Relaxed surfaces of LiMgOF (P4/nmm)

Miller indices refer to the conventional cell with roughly a = 2.9 Å, c = 16.3 Å. A slab's termination, or an adsorbate's site, needn't be the most stable one. Unless it was free, the lattice is the bulk crystal's, which may come from another functional.

A (001) slab (4 F, 4 Li, 4 Mg and 4 O atoms), relaxed in r2SCAN with the first 6 atoms held:
16
Lattice="2.9303 0 0 0 2.9303 0 0 0 28.7134" pbc="T T F"
O 0.733 0.733 13.109
Mg 2.198 2.198 13.134
Mg 0.733 0.733 15.239
O 2.198 2.198 15.243
O 0.733 0.733 17.36
Mg 2.198 2.198 17.365
F 2.198 2.198 7.146
Li 0.733 0.733 7.209
F 0.733 0.733 9.12
Li 2.198 2.198 9.097
F 2.198 2.198 11.049
Li 0.733 0.733 11.095
Mg 0.733 0.733 19.474
O 2.198 2.198 19.491
Li 2.198 2.198 21.456
F 0.733 0.733 21.564

A (001) slab (4 F, 4 Li, 4 Mg and 4 O atoms), relaxed in r2SCAN:
16
Lattice="2.9303 0 0 0 2.9303 0 0 0 28.7133" pbc="T T F"
F 0.733 0.733 7.15
Li 2.198 2.198 7.2
Li 0.733 0.733 9.138
F 2.198 2.198 9.106
O 0.733 0.733 11.163
Mg 2.198 2.198 11.189
Mg 0.733 0.733 13.293
O 2.198 2.198 13.298
O 0.733 0.733 15.415
Mg 2.198 2.198 15.42
Mg 0.733 0.733 17.524
O 2.198 2.198 17.551
F 0.733 0.733 19.608
Li 2.198 2.198 19.575
Li 0.733 0.733 21.514
F 2.198 2.198 21.564
